Relaxed structures from a DFT study of an interstitial N2 molecule in amorphous In-Ga-Zn oxide (In:Ga:Zn = 2:1:3)

They can include metastable forms and reference structures, such as a clean host or a free molecule. Learned potentials proposed many of the starting structures, and made any amorphous part.

A periodic cell (Ga12In24N2O90Zn36), relaxed in r2SCAN:
164
Lattice="12.6884 0 0 0 12.6884 0 0 0 12.6884" pbc="T T T"
O 4.342 5.638 0.029
Ga 6.175 5.995 0.092
Zn 8.877 10.291 0.146
O 1.19 1.834 0.229
O 12.176 12.209 0.539
In 6.214 2.32 0.609
Ga 1.103 3.651 0.565
O 7.008 0.251 0.703
O 2.193 9.409 0.738
O 4.175 11.927 0.712
O 11.99 3.863 0.768
O 12.083 9.615 0.818
O 5.627 7.848 0.946
Zn 8.351 4.189 0.971
Zn 11.011 5.516 1.019
O 8.832 8.406 1.027
In 0.617 7.978 1.376
Zn 3.873 8.377 1.461
In 8.863 0.915 1.588
Ga 3.458 5.473 1.632
In 6.005 11.228 1.646
O 9.511 11.534 1.557
O 7.183 5.856 1.699
O 10.889 1.487 1.768
Ga 11.289 11.049 1.819
O 2.27 4.116 1.934
Zn 2.889 10.889 1.918
In 0.418 0.822 1.956
O 2.549 7.035 2.035
O 4.747 2.296 2.057
O 11.677 6.87 2.142
Zn 7.158 8.352 2.077
Zn 3.901 0.634 2.179
O 7.589 2.602 2.171
O 9.746 4.497 2.226
Zn 10.198 8.198 2.356
O 4.361 9.826 2.67
O 2.231 12.56 2.77
O 7.242 10.126 2.913
In 11.103 3.151 2.983
O 4.614 5.224 3.111
Ga 6.341 5.841 3.332
O 10.675 9.87 3.252
O 12.26 11.96 3.282
O 5.395 12.531 3.325
Zn 6.593 1.458 3.433
O 0.345 2.438 3.355
Zn 4.283 3.344 3.576
O 0.617 8.303 3.624
O 8.265 0.399 3.689
Zn 1.442 4.009 3.712
Zn 9.21 5.308 3.846
In 8.895 11.041 3.818
O 9.718 7.208 4.049
O 6.547 7.615 3.979
Zn 2.249 7.222 4.051
Zn 5.059 8.917 4.256
In 11.874 6.771 4.391
In 12.597 10.113 4.374
O 11.05 4.764 4.49
O 1.115 5.702 4.517
O 7.467 5.126 4.62
Zn 11.64 0.514 4.752
O 5.653 2.494 4.778
Zn 2.176 12.413 4.787
O 10.57 2.188 4.94
O 2.737 2.959 4.854
O 1.814 10.558 5.105
O 3.693 7.677 5.224
In 8.22 7.833 5.33
In 5.38 11.959 5.305
Zn 8.925 1.051 5.444
O 10.136 12.121 5.392
Zn 6.913 3.676 5.715
O 8.423 9.862 5.654
O 0.641 0.643 5.804
O 4.976 10.032 5.847
O 11.464 9.318 5.922
O 3.665 0.278 5.99
Ga 1.377 2.328 6.035
Ga 11.139 3.65 5.952
In 4.286 2.423 6.358
Zn 0.904 5.601 6.523
O 11.969 6.644 6.523
In 2.988 9.57 6.511
Zn 10.157 10.562 6.544
O 7.997 2.314 6.649
O 0.18 3.591 6.591
O 6.969 12.255 6.587
O 5.239 4.336 6.767
In 4.231 6.461 6.857
O 8.632 7.085 7.179
O 1.421 8.226 7.258
Zn 7.522 10.553 7.31
O 10.345 4.332 7.448
O 2.556 5.385 7.39
Ga 12.426 8.928 7.431
O 2.512 2.247 7.511
Zn 12.521 12.634 7.562
Zn 6.912 1.016 7.871
O 0.088 10.717 7.912
O 11.128 1.241 7.995
Zn 8.749 3.471 8.039
In 10.535 6.452 8.043
O 5.073 1.521 8.142
O 3.855 8.254 8.096
O 9.357 11.14 8.218
In 3.199 0.289 8.268
O 3.187 10.885 8.293
O 5.725 6.362 8.379
Zn 2.357 3.924 8.644
Ga 5.621 4.552 8.6
Zn 9.627 0.364 8.7
O 6.895 9.362 8.717
O 11.432 8.236 8.824
In 7.434 7.334 8.926
Ga 2.227 7.811 8.898
O 1.14 0.108 9.034
In 11.709 2.963 9.13
O 7.169 3.808 9.112
In 4.892 9.898 9.172
O 7.985 0.867 9.505
Ga 1.036 10.959 9.545
O 0.983 3.144 9.736
O 4.172 4.064 9.664
O 9.733 3.279 9.828
O 11.833 5.256 9.782
O 9.179 6.549 9.772
Zn 9.514 10.368 9.895
Zn 4.799 2.167 9.99
O 2.091 6.343 9.962
O 1.383 9.071 10.024
O 3.285 0.998 10.338
O 5.369 11.663 10.254
Zn 10.08 4.987 10.63
O 12.115 10.85 10.692
In 1.22 1.336 10.803
In 7.923 2.744 10.79
In 11.905 8.745 10.814
Ga 0.537 5.804 10.873
O 4.344 8.865 10.902
O 11.746 1.456 10.981
Zn 3.381 5.274 11.068
O 9.829 9.081 11.232
O 6.131 1.671 11.291
O 6.876 7.112 11.349
O 2.045 11.357 11.255
O 9.213 11.745 11.316
In 7.098 12.312 11.252
Zn 2.691 9.441 11.522
Zn 3.894 12.152 11.474
Zn 11.062 12.384 11.491
In 8.89 7.35 11.869
Zn 5.936 8.832 11.935
O 1.633 4.833 11.987
O 12.625 7.193 11.999
N 3.7 3.072 12.17
O 6.843 4.184 12.31
O 9.626 5.508 12.387
O 9.048 2.324 12.525
O 6.92 10.393 12.467
Zn 0.612 10.839 12.48
N 3.558 2.086 12.63
Zn 11.006 2.359 12.57

A periodic cell (Ga12In24N2O90Zn36), relaxed in HSE06:
164
Lattice="12.6884 0 0 0 12.6884 0 0 0 12.6884" pbc="T T T"
O 4.346 5.644 0.029
Ga 6.178 5.991 0.089
O 1.209 1.829 0.243
Zn 8.868 10.293 0.168
In 6.226 2.316 0.606
Ga 1.111 3.647 0.564
O 12.194 12.208 0.568
O 7.013 0.247 0.705
O 2.18 9.406 0.735
O 4.191 11.911 0.721
O 12.004 3.86 0.776
O 5.626 7.844 0.942
O 12.081 9.618 0.886
Zn 8.352 4.188 0.964
Zn 11.006 5.507 1.006
O 8.846 8.403 1.013
In 0.617 7.98 1.381
Zn 3.873 8.371 1.458
In 8.86 0.919 1.589
Ga 3.461 5.477 1.628
In 6.015 11.228 1.65
O 9.527 11.551 1.554
O 7.184 5.859 1.69
O 10.879 1.484 1.784
O 2.278 4.119 1.927
Zn 2.908 10.878 1.922
Ga 11.295 11.065 1.851
In 0.434 0.819 1.965
O 2.548 7.035 2.031
O 4.762 2.276 2.051
O 11.685 6.868 2.125
Zn 7.165 8.353 2.057
Zn 3.916 0.613 2.185
O 7.59 2.591 2.159
O 9.754 4.483 2.212
Zn 10.225 8.222 2.342
O 4.365 9.806 2.67
O 2.235 12.55 2.772
O 7.27 10.131 2.882
In 11.105 3.146 2.985
O 4.624 5.221 3.095
O 0.341 2.431 3.341
Ga 6.348 5.839 3.322
O 10.658 9.891 3.276
O 12.276 11.957 3.302
O 5.401 12.508 3.34
Zn 6.578 1.452 3.422
Zn 4.29 3.341 3.563
O 0.606 8.298 3.623
O 8.263 0.406 3.681
Zn 1.449 3.997 3.702
Zn 9.213 5.313 3.827
In 8.887 11.062 3.816
O 9.726 7.211 4.031
O 6.561 7.612 3.968
Zn 2.246 7.215 4.052
Zn 5.05 8.888 4.258
In 11.883 6.75 4.362
In 12.595 10.1 4.377
O 11.057 4.761 4.463
O 1.116 5.694 4.504
O 7.467 5.102 4.59
Zn 11.639 0.525 4.755
O 5.639 2.487 4.777
Zn 2.155 12.399 4.795
O 10.579 2.209 4.944
O 2.732 2.955 4.855
O 1.795 10.547 5.133
O 3.694 7.648 5.237
In 8.236 7.871 5.283
In 5.354 11.953 5.318
Zn 8.933 1.086 5.421
O 10.124 12.148 5.391
O 8.416 9.884 5.634
Zn 6.891 3.677 5.708
O 0.633 0.652 5.818
O 4.957 10.027 5.819
O 11.476 9.361 5.945
O 3.653 0.282 5.981
Ga 1.372 2.334 6.037
Ga 11.132 3.682 5.954
In 4.276 2.412 6.35
Zn 0.895 5.589 6.507
O 11.963 6.65 6.482
In 2.999 9.572 6.518
Zn 10.143 10.588 6.531
O 7.986 2.314 6.643
O 0.176 3.603 6.563
O 6.917 12.24 6.607
O 5.216 4.32 6.773
In 4.207 6.456 6.879
O 8.616 7.149 7.136
O 1.424 8.257 7.267
Zn 7.519 10.552 7.304
O 10.264 4.41 7.375
O 2.534 5.398 7.418
Ga 12.437 8.962 7.442
O 2.51 2.239 7.505
Zn 12.542 12.661 7.587
Zn 6.902 1.02 7.868
Zn 8.749 3.468 8.032
In 10.5 6.485 7.965
O 0.059 10.737 7.965
O 11.136 1.248 8.051
O 5.058 1.52 8.134
O 3.852 8.25 8.107
O 9.347 11.132 8.221
In 3.203 0.29 8.275
O 3.262 10.902 8.254
O 5.736 6.344 8.352
Zn 2.359 3.904 8.647
Ga 5.617 4.539 8.597
Zn 9.618 0.35 8.702
O 6.88 9.355 8.708
O 11.454 8.203 8.805
In 7.425 7.342 8.878
Ga 2.221 7.822 8.9
O 1.16 0.098 9.064
O 7.159 3.79 9.113
In 4.899 9.908 9.179
In 11.715 2.904 9.251
O 7.982 0.871 9.505
Ga 0.994 10.969 9.595
O 4.176 4.061 9.671
O 9.164 6.572 9.716
O 1.002 3.095 9.751
O 9.731 3.293 9.813
O 11.859 5.207 9.809
Zn 9.49 10.369 9.906
Zn 4.811 2.153 9.99
O 2.089 6.372 9.983
O 1.377 9.087 10.02
O 3.298 0.985 10.346
O 5.394 11.654 10.275
Zn 10.075 5.03 10.577
O 12.105 10.823 10.74
In 1.249 1.315 10.834
In 7.93 2.739 10.783
In 11.893 8.722 10.782
Ga 0.54 5.81 10.883
O 4.348 8.899 10.906
O 11.764 1.44 11.022
Zn 3.378 5.286 11.067
O 9.835 9.057 11.209
O 6.147 1.674 11.299
O 2.033 11.359 11.277
O 9.207 11.742 11.316
In 7.102 12.317 11.267
O 6.881 7.106 11.356
Zn 2.679 9.435 11.517
Zn 3.904 12.131 11.476
Zn 11.062 12.367 11.539
In 8.881 7.353 11.856
Zn 5.939 8.827 11.936
O 1.631 4.831 11.987
O 12.635 7.217 11.988
N 3.693 3.09 12.19
O 6.843 4.176 12.315
O 9.639 5.53 12.353
O 9.049 2.312 12.511
O 6.919 10.393 12.476
Zn 0.606 10.812 12.515
N 3.59 2.089 12.607
Zn 11.006 2.36 12.602
